Relaxed structures from a DFT study of these cases:
- the reaction PhSH → SH* + C6H5* (PhSH = benzenethiol) on bare Cu(111)
- the reaction PhSH → SPh* + H* (by S-H scission; PhSH = benzenethiol) on bare Cu(111)
- benzenethiol adsorbed on bare Cu(111)

They can include metastable forms and reference structures, such as a clean host or a free molecule. Learned potentials proposed many of the starting structures, and made any amorphous part.

A slab (C6Cu64H6S), relaxed in r2SCAN+rVV10 with the first 32 atoms held:
77
Lattice="10.07 0 0 -5.035 8.7209 0 0 0 27.5" pbc="T T F"
Cu 0 1.454 6
Cu 2.518 1.454 6
Cu 5.035 1.454 6
Cu 7.552 1.454 6
Cu -1.259 3.634 6
Cu 1.259 3.634 6
Cu 3.776 3.634 6
Cu 6.294 3.634 6
Cu -2.518 5.814 6
Cu 0 5.814 6
Cu 2.518 5.814 6
Cu 5.035 5.814 6
Cu -3.776 7.994 6
Cu -1.259 7.994 6
Cu 1.259 7.994 6
Cu 3.776 7.994 6
Cu 1.259 0.727 8.056
Cu 3.776 0.727 8.056
Cu 6.294 0.727 8.056
Cu 8.811 0.727 8.056
Cu 0 2.907 8.056
Cu 2.518 2.907 8.056
Cu 5.035 2.907 8.056
Cu 7.552 2.907 8.056
Cu -1.259 5.087 8.056
Cu 1.259 5.087 8.056
Cu 3.776 5.087 8.056
Cu 6.294 5.087 8.056
Cu -2.518 7.267 8.056
Cu 0 7.267 8.056
Cu 2.518 7.267 8.056
Cu 5.035 7.267 8.056
Cu 2.508 0.003 10.098
Cu 5.027 0.005 10.1
Cu 7.544 0.005 10.1
Cu 10.064 0.002 10.098
Cu 1.251 2.201 10.134
Cu 3.768 2.185 10.098
Cu 6.285 2.187 10.095
Cu 8.803 2.185 10.096
Cu 0.003 4.361 10.121
Cu 2.498 4.36 10.124
Cu 5.029 4.364 10.092
Cu 7.542 4.365 10.09
Cu -1.271 6.544 10.092
Cu 1.251 6.545 10.099
Cu 3.771 6.543 10.094
Cu 6.286 6.541 10.096
Cu -0.032 1.442 12.119
Cu 2.528 1.443 12.124
Cu 5.034 1.457 12.136
Cu 7.533 1.459 12.134
Cu -1.293 3.64 12.116
Cu 3.789 3.636 12.122
Cu 6.285 3.638 12.145
Cu -2.526 5.812 12.135
Cu -0.02 5.846 12.124
Cu 2.516 5.844 12.127
Cu 5.025 5.812 12.131
Cu -3.784 7.979 12.126
Cu -1.263 7.994 12.135
Cu 1.249 8.006 12.147
Cu 3.761 7.995 12.134
Cu 1.246 3.662 12.249
S 1.213 3.689 14.645
H -0.091 3.949 14.868
H -0.998 1.78 15.015
H 3.306 1.827 15.038
C 1.153 1.954 15.014
C -0.052 1.257 15.096
C 2.372 1.279 15.101
C -3.856 7.913 15.339
H -1.711 8.094 15.305
H 4.067 8.055 15.322
C -2.658 8.618 15.259
C 5.005 8.597 15.27
H -3.847 6.835 15.444

A slab (C6Cu64H6S), relaxed in r2SCAN+rVV10 with the first 32 atoms held:
77
Lattice="10.07 0 0 -5.035 8.7209 0 0 0 27.5" pbc="T T F"
Cu 0 1.454 6
Cu 2.518 1.454 6
Cu 5.035 1.454 6
Cu 7.552 1.454 6
Cu -1.259 3.634 6
Cu 1.259 3.634 6
Cu 3.776 3.634 6
Cu 6.294 3.634 6
Cu -2.518 5.814 6
Cu 0 5.814 6
Cu 2.518 5.814 6
Cu 5.035 5.814 6
Cu -3.776 7.994 6
Cu -1.259 7.994 6
Cu 1.259 7.994 6
Cu 3.776 7.994 6
Cu 1.259 0.727 8.056
Cu 3.776 0.727 8.056
Cu 6.294 0.727 8.056
Cu 8.811 0.727 8.056
Cu 0 2.907 8.056
Cu 2.518 2.907 8.056
Cu 5.035 2.907 8.056
Cu 7.552 2.907 8.056
Cu -1.259 5.087 8.056
Cu 1.259 5.087 8.056
Cu 3.776 5.087 8.056
Cu 6.294 5.087 8.056
Cu -2.518 7.267 8.056
Cu 0 7.267 8.056
Cu 2.518 7.267 8.056
Cu 5.035 7.267 8.056
Cu 2.511 0.017 10.124
Cu 5.027 0.004 10.098
Cu 7.545 0.004 10.099
Cu 10.062 0.005 10.097
Cu 1.265 2.177 10.134
Cu 3.759 2.177 10.12
Cu 6.286 2.189 10.092
Cu 8.803 2.187 10.099
Cu -0.011 4.364 10.097
Cu 2.51 4.365 10.096
Cu 5.029 4.367 10.09
Cu 7.541 4.367 10.096
Cu -1.27 6.544 10.093
Cu 1.251 6.545 10.099
Cu 3.77 6.545 10.094
Cu 6.284 6.544 10.092
Cu -0.034 1.449 12.124
Cu 5.053 1.454 12.124
Cu 7.535 1.457 12.133
Cu -1.287 3.649 12.127
Cu 6.276 3.642 12.134
Cu 1.243 3.667 12.119
Cu 3.778 3.659 12.115
Cu -2.534 5.824 12.131
Cu -0.013 5.826 12.133
Cu 2.511 5.827 12.133
Cu 5.024 5.819 12.145
Cu -3.8 7.982 12.121
Cu -1.251 7.98 12.128
Cu 1.254 7.997 12.146
Cu 3.761 7.993 12.134
Cu 2.528 1.45 12.25
S 2.571 1.473 14.645
H 3.433 2.487 14.861
H -0.079 0.558 15.032
C 1.086 2.374 15.01
H 1.987 4.336 15.017
C -0.099 1.641 15.096
C 1.067 3.766 15.096
H 7.843 1.742 15.303
C -1.306 2.312 15.257
C -1.336 3.701 15.338
C -0.148 4.422 15.269
H -0.162 5.505 15.322
H -2.28 4.221 15.443

A slab (C6Cu64H6S), relaxed in r2SCAN+rVV10 with the first 32 atoms held:
77
Lattice="10.07 0 0 -5.035 8.7209 0 0 0 27.5" pbc="T T F"
Cu 0 1.454 6
Cu 2.518 1.454 6
Cu 5.035 1.454 6
Cu 7.552 1.454 6
Cu -1.259 3.634 6
Cu 1.259 3.634 6
Cu 3.776 3.634 6
Cu 6.294 3.634 6
Cu -2.518 5.814 6
Cu 0 5.814 6
Cu 2.518 5.814 6
Cu 5.035 5.814 6
Cu -3.776 7.994 6
Cu -1.259 7.994 6
Cu 1.259 7.994 6
Cu 3.776 7.994 6
Cu 1.259 0.727 8.056
Cu 3.776 0.727 8.056
Cu 6.294 0.727 8.056
Cu 8.811 0.727 8.056
Cu 0 2.907 8.056
Cu 2.518 2.907 8.056
Cu 5.035 2.907 8.056
Cu 7.552 2.907 8.056
Cu -1.259 5.087 8.056
Cu 1.259 5.087 8.056
Cu 3.776 5.087 8.056
Cu 6.294 5.087 8.056
Cu -2.518 7.267 8.056
Cu 0 7.267 8.056
Cu 2.518 7.267 8.056
Cu 5.035 7.267 8.056
Cu 2.507 0.006 10.095
Cu 5.028 0.005 10.1
Cu 7.547 0.003 10.094
Cu 10.062 0.004 10.091
Cu -1.267 2.198 10.122
Cu 1.251 2.185 10.097
Cu 3.769 2.185 10.098
Cu 6.286 2.186 10.099
Cu -2.514 4.357 10.125
Cu -0.021 4.358 10.129
Cu 2.513 4.368 10.093
Cu 5.029 4.368 10.094
Cu -1.27 6.547 10.093
Cu 1.254 6.545 10.102
Cu 3.771 6.547 10.098
Cu 6.283 6.55 10.09
Cu 0.005 1.442 12.12
Cu 7.528 1.441 12.125
Cu 2.512 1.457 12.142
Cu 5.021 1.457 12.142
Cu 1.278 3.637 12.113
Cu 3.777 3.637 12.134
Cu 6.262 3.635 12.13
Cu -2.542 5.841 12.116
Cu -0.016 5.847 12.112
Cu 2.523 5.824 12.13
Cu 5.031 5.822 12.134
Cu -3.787 8.003 12.145
Cu -1.276 8.012 12.13
Cu 1.25 8.006 12.139
Cu 3.772 8.004 12.135
Cu -1.282 3.629 12.251
S -1.232 3.607 14.641
H -0.557 2.459 14.851
H 1.664 3.214 15.014
C 0.11 4.712 15.006
H -1.22 6.409 15.026
C 1.431 4.271 15.093
C -0.191 6.072 15.094
H 3.478 4.859 15.318
C 2.451 5.202 15.267
C 2.161 6.561 15.345
C 0.84 6.991 15.265
H 0.603 8.048 15.318
H 2.962 7.281 15.456

A slab (C6Cu64H6S), relaxed in r2SCAN+rVV10 with the first 32 atoms held:
77
Lattice="10.07 0 0 -5.035 8.7209 0 0 0 27.5" pbc="T T F"
Cu 0 1.454 6
Cu 2.518 1.454 6
Cu 5.035 1.454 6
Cu 7.552 1.454 6
Cu -1.259 3.634 6
Cu 1.259 3.634 6
Cu 3.776 3.634 6
Cu 6.294 3.634 6
Cu -2.518 5.814 6
Cu 0 5.814 6
Cu 2.518 5.814 6
Cu 5.035 5.814 6
Cu -3.776 7.994 6
Cu -1.259 7.994 6
Cu 1.259 7.994 6
Cu 3.776 7.994 6
Cu 1.259 0.727 8.056
Cu 3.776 0.727 8.056
Cu 6.294 0.727 8.056
Cu 8.811 0.727 8.056
Cu 0 2.907 8.056
Cu 2.518 2.907 8.056
Cu 5.035 2.907 8.056
Cu 7.552 2.907 8.056
Cu -1.259 5.087 8.056
Cu 1.259 5.087 8.056
Cu 3.776 5.087 8.056
Cu 6.294 5.087 8.056
Cu -2.518 7.267 8.056
Cu 0 7.267 8.056
Cu 2.518 7.267 8.056
Cu 5.035 7.267 8.056
Cu 2.509 0.005 10.097
Cu 5.027 0.02 10.134
Cu 7.545 0.004 10.097
Cu 10.062 0.006 10.094
Cu 1.248 2.185 10.09
Cu 3.779 2.181 10.12
Cu 6.273 2.179 10.125
Cu 8.806 2.184 10.091
Cu -0.008 4.361 10.095
Cu 2.506 4.364 10.092
Cu 5.027 4.365 10.099
Cu 7.547 4.362 10.093
Cu -1.265 6.542 10.096
Cu 1.249 6.544 10.1
Cu 3.768 6.546 10.1
Cu 6.285 6.545 10.099
Cu -0.008 1.458 12.144
Cu 2.484 1.458 12.117
Cu 7.566 1.457 12.12
Cu -1.269 3.632 12.131
Cu 1.25 3.632 12.134
Cu 3.756 3.666 12.123
Cu 6.292 3.664 12.127
Cu -2.533 5.814 12.133
Cu -0.01 5.8 12.126
Cu 2.512 5.815 12.135
Cu 5.025 5.826 12.146
Cu -3.793 7.999 12.137
Cu -1.289 7.979 12.119
Cu 1.271 7.986 12.125
Cu 3.778 7.999 12.133
Cu 5.02 1.482 12.249
S 4.965 1.508 14.643
H 3.645 1.681 14.855
H -2.152 8.184 15.041
C -0.016 8.496 15.016
H 2.14 8.506 15.016
C -1.174 7.723 15.114
C 1.244 7.901 15.092
H 2.319 6.061 15.299
C -1.061 6.347 15.293
C 1.339 6.523 15.259
H -1.961 5.746 15.357
C 0.191 5.743 15.355
H 0.27 4.668 15.465

A slab (C6Cu64H6S), relaxed in r2SCAN+rVV10 with the first 32 atoms held:
77
Lattice="10.07 0 0 -5.035 8.7209 0 0 0 27.5" pbc="T T F"
Cu 0 1.454 6
Cu 2.518 1.454 6
Cu 5.035 1.454 6
Cu 7.552 1.454 6
Cu -1.259 3.634 6
Cu 1.259 3.634 6
Cu 3.776 3.634 6
Cu 6.294 3.634 6
Cu -2.518 5.814 6
Cu 0 5.814 6
Cu 2.518 5.814 6
Cu 5.035 5.814 6
Cu -3.776 7.994 6
Cu -1.259 7.994 6
Cu 1.259 7.994 6
Cu 3.776 7.994 6
Cu 1.259 0.727 8.056
Cu 3.776 0.727 8.056
Cu 6.294 0.727 8.056
Cu 8.811 0.727 8.056
Cu 0 2.907 8.056
Cu 2.518 2.907 8.056
Cu 5.035 2.907 8.056
Cu 7.552 2.907 8.056
Cu -1.259 5.087 8.056
Cu 1.259 5.087 8.056
Cu 3.776 5.087 8.056
Cu 6.294 5.087 8.056
Cu -2.518 7.267 8.056
Cu 0 7.267 8.056
Cu 2.518 7.267 8.056
Cu 5.035 7.267 8.056
Cu 2.508 0.002 10.097
Cu 5.029 0.006 10.094
Cu 7.544 0.004 10.094
Cu 10.059 0.003 10.092
Cu 1.251 2.183 10.099
Cu 3.77 2.184 10.1
Cu 6.285 2.183 10.092
Cu 8.801 2.183 10.094
Cu -2.526 4.38 10.126
Cu -0.007 4.364 10.108
Cu 2.512 4.366 10.099
Cu 5.027 4.368 10.092
Cu -3.776 6.54 10.122
Cu -1.28 6.538 10.129
Cu 1.252 6.548 10.094
Cu 3.768 6.549 10.09
Cu -0.011 1.453 12.132
Cu 2.513 1.458 12.135
Cu 5.026 1.46 12.147
Cu 7.534 1.453 12.127
Cu -1.264 3.614 12.12
Cu 1.269 3.63 12.131
Cu 3.77 3.637 12.139
Cu 6.263 3.623 12.115
Cu 0.013 5.823 12.122
Cu 2.513 5.823 12.132
Cu 4.996 5.819 12.122
Cu -3.8 8.024 12.126
Cu -1.26 8.021 12.124
Cu 1.251 8.005 12.133
Cu 3.761 8.002 12.14
Cu -2.549 5.832 12.247
S -2.573 5.846 14.636
H 6.57 4.897 14.874
H 7.893 2.952 14.995
C -1.149 4.851 15.001
H 0.131 6.587 15.031
C -1.222 3.459 15.078
C 0.081 5.505 15.091
H -0.109 1.644 15.304
C -0.053 2.725 15.253
C 1.18 3.367 15.328
C 1.242 4.755 15.253
H 2.198 5.263 15.302
H 2.088 2.786 15.435

A slab (C6Cu64H6S), relaxed in r2SCAN+rVV10 with the first 32 atoms held:
77
Lattice="10.07 0 0 -5.035 8.7209 0 0 0 27.5" pbc="T T F"
Cu 0 1.454 6
Cu 2.518 1.454 6
Cu 5.035 1.454 6
Cu 7.552 1.454 6
Cu -1.259 3.634 6
Cu 1.259 3.634 6
Cu 3.776 3.634 6
Cu 6.294 3.634 6
Cu -2.518 5.814 6
Cu 0 5.814 6
Cu 2.518 5.814 6
Cu 5.035 5.814 6
Cu -3.776 7.994 6
Cu -1.259 7.994 6
Cu 1.259 7.994 6
Cu 3.776 7.994 6
Cu 1.259 0.727 8.056
Cu 3.776 0.727 8.056
Cu 6.294 0.727 8.056
Cu 8.811 0.727 8.056
Cu 0 2.907 8.056
Cu 2.518 2.907 8.056
Cu 5.035 2.907 8.056
Cu 7.552 2.907 8.056
Cu -1.259 5.087 8.056
Cu 1.259 5.087 8.056
Cu 3.776 5.087 8.056
Cu 6.294 5.087 8.056
Cu -2.518 7.267 8.056
Cu 0 7.267 8.056
Cu 2.518 7.267 8.056
Cu 5.035 7.267 8.056
Cu 2.51 0.002 10.099
Cu 5.029 0.003 10.099
Cu 7.544 0.003 10.094
Cu 10.06 0.003 10.095
Cu -1.267 2.201 10.131
Cu 1.252 2.183 10.108
Cu 3.77 2.185 10.099
Cu 6.287 2.187 10.096
Cu -2.516 4.36 10.122
Cu -0.02 4.358 10.126
Cu 2.511 4.367 10.094
Cu 5.027 4.368 10.093
Cu -1.269 6.544 10.091
Cu 1.252 6.547 10.091
Cu 3.769 6.546 10.094
Cu 6.282 6.544 10.09
Cu -0.003 1.437 12.125
Cu 2.527 1.446 12.129
Cu 7.529 1.443 12.123
Cu 5.031 1.455 12.136
Cu 1.275 3.644 12.118
Cu 3.772 3.642 12.131
Cu 6.258 3.639 12.126
Cu -2.542 5.846 12.121
Cu -0.004 5.845 12.114
Cu 2.508 5.828 12.129
Cu 5.02 5.822 12.14
Cu -3.787 7.994 12.132
Cu -1.263 7.997 12.139
Cu 1.249 7.999 12.147
Cu 3.762 7.995 12.132
Cu -1.288 3.654 12.248
S -1.285 3.721 14.638
H -0.851 4.98 14.847
H 9.336 0.976 15.031
C 0.243 2.899 15.002
H 1.482 4.668 14.999
C 0.21 1.506 15.092
C 1.455 3.587 15.08
C 1.4 0.804 15.252
C 2.614 1.48 15.325
C 2.635 2.87 15.252
H 3.577 3.404 15.298
H -3.662 8.442 15.301
H 3.54 0.928 15.431

A slab (C6Cu64H6S), relaxed in r2SCAN+rVV10 with the first 32 atoms held:
77
Lattice="10.07 0 0 -5.035 8.7209 0 0 0 27.5" pbc="T T F"
Cu 0 1.454 6
Cu 2.518 1.454 6
Cu 5.035 1.454 6
Cu 7.552 1.454 6
Cu -1.259 3.634 6
Cu 1.259 3.634 6
Cu 3.776 3.634 6
Cu 6.294 3.634 6
Cu -2.518 5.814 6
Cu 0 5.814 6
Cu 2.518 5.814 6
Cu 5.035 5.814 6
Cu -3.776 7.994 6
Cu -1.259 7.994 6
Cu 1.259 7.994 6
Cu 3.776 7.994 6
Cu 1.259 0.727 8.056
Cu 3.776 0.727 8.056
Cu 6.294 0.727 8.056
Cu 8.811 0.727 8.056
Cu 0 2.907 8.056
Cu 2.518 2.907 8.056
Cu 5.035 2.907 8.056
Cu 7.552 2.907 8.056
Cu -1.259 5.087 8.056
Cu 1.259 5.087 8.056
Cu 3.776 5.087 8.056
Cu 6.294 5.087 8.056
Cu -2.518 7.267 8.056
Cu 0 7.267 8.056
Cu 2.518 7.267 8.056
Cu 5.035 7.267 8.056
Cu 5.028 0.023 10.115
Cu 7.545 0.014 10.107
Cu 1.252 2.188 10.088
Cu 3.784 2.178 10.109
Cu 6.286 2.186 10.123
Cu 8.798 2.18 10.107
Cu -0.004 4.364 10.085
Cu 2.516 4.362 10.076
Cu 5.043 4.366 10.125
Cu 7.528 4.366 10.134
Cu -1.276 6.54 10.101
Cu 1.254 6.543 10.08
Cu 3.78 6.542 10.103
Cu 6.289 6.543 10.069
Cu -2.531 8.715 10.109
Cu 5.036 8.717 10.125
Cu 0.022 1.468 12.131
Cu 2.498 1.456 12.117
Cu 1.261 3.648 12.118
Cu -1.23 3.667 12.101
Cu 3.735 3.66 12.107
Cu -0.008 5.818 12.125
Cu 2.508 5.806 12.114
Cu -1.261 7.997 12.125
Cu 1.242 7.954 12.098
Cu 3.751 7.985 12.134
Cu 4.997 1.432 12.221
Cu 7.563 1.452 12.152
Cu 6.295 3.658 12.216
Cu -2.523 5.841 12.182
Cu 5.028 5.836 12.169
Cu -3.782 7.993 12.186
H 6.285 6.539 13.136
S 5.912 2.396 14.087
C 7.425 1.538 14.495
H -1.462 3.338 14.616
H 1.465 8.311 14.591
C 7.432 0.143 14.687
C 8.618 2.254 14.705
C -0.279 1.585 15.049
C 3.576 8.205 15.031
C 9.794 0.2 15.202
H 0.633 2.153 15.196
H 3.564 7.13 15.167
H -4.394 8.404 15.453

A slab (C6Cu64H6S), relaxed in r2SCAN+rVV10 with the first 32 atoms held:
77
Lattice="10.07 0 0 -5.035 8.7209 0 0 0 27.5" pbc="T T F"
Cu 0 1.454 6
Cu 2.518 1.454 6
Cu 5.035 1.454 6
Cu 7.552 1.454 6
Cu -1.259 3.634 6
Cu 1.259 3.634 6
Cu 3.776 3.634 6
Cu 6.294 3.634 6
Cu -2.518 5.814 6
Cu 0 5.814 6
Cu 2.518 5.814 6
Cu 5.035 5.814 6
Cu -3.776 7.994 6
Cu -1.259 7.994 6
Cu 1.259 7.994 6
Cu 3.776 7.994 6
Cu 1.259 0.727 8.056
Cu 3.776 0.727 8.056
Cu 6.294 0.727 8.056
Cu 8.811 0.727 8.056
Cu 0 2.907 8.056
Cu 2.518 2.907 8.056
Cu 5.035 2.907 8.056
Cu 7.552 2.907 8.056
Cu -1.259 5.087 8.056
Cu 1.259 5.087 8.056
Cu 3.776 5.087 8.056
Cu 6.294 5.087 8.056
Cu -2.518 7.267 8.056
Cu 0 7.267 8.056
Cu 2.518 7.267 8.056
Cu 5.035 7.267 8.056
Cu 5.036 0.007 10.103
Cu 1.256 2.187 10.087
Cu 3.785 2.176 10.113
Cu 6.272 2.175 10.098
Cu 8.802 2.182 10.073
Cu -2.526 4.383 10.099
Cu -0.003 4.367 10.086
Cu 2.511 4.364 10.089
Cu 5.023 4.387 10.119
Cu -1.275 6.549 10.128
Cu 3.789 6.528 10.119
Cu 6.282 6.541 10.134
Cu 1.254 6.56 10.111
Cu -5.026 8.714 10.099
Cu -2.524 8.714 10.128
Cu 2.495 8.716 10.097
Cu -0.014 1.471 12.107
Cu 2.479 1.482 12.119
Cu 7.574 1.475 12.096
Cu -1.259 3.629 12.107
Cu 1.246 3.637 12.135
Cu 3.748 3.648 12.125
Cu 6.284 3.61 12.074
Cu -0.003 5.783 12.117
Cu 2.508 5.798 12.124
Cu -1.25 8.009 12.131
Cu 3.745 8.012 12.074
Cu 4.998 1.495 12.213
Cu -2.506 5.825 12.201
Cu -3.769 8.015 12.198
Cu 1.27 7.956 12.211
Cu 5.009 5.808 12.289
C 5.994 6.367 13.914
S 5.334 0.178 14.052
H 7.103 4.518 14.239
H 4.951 8.256 14.235
H -0.859 8.227 14.32
C -3.072 5.564 14.524
C -4.267 7.641 14.522
C -2.27 6.026 15.569
C -3.465 8.104 15.566
H 1.38 0.365 15.986
H -1.517 5.369 15.99
C -2.442 7.31 16.071
H -1.812 7.674 16.874
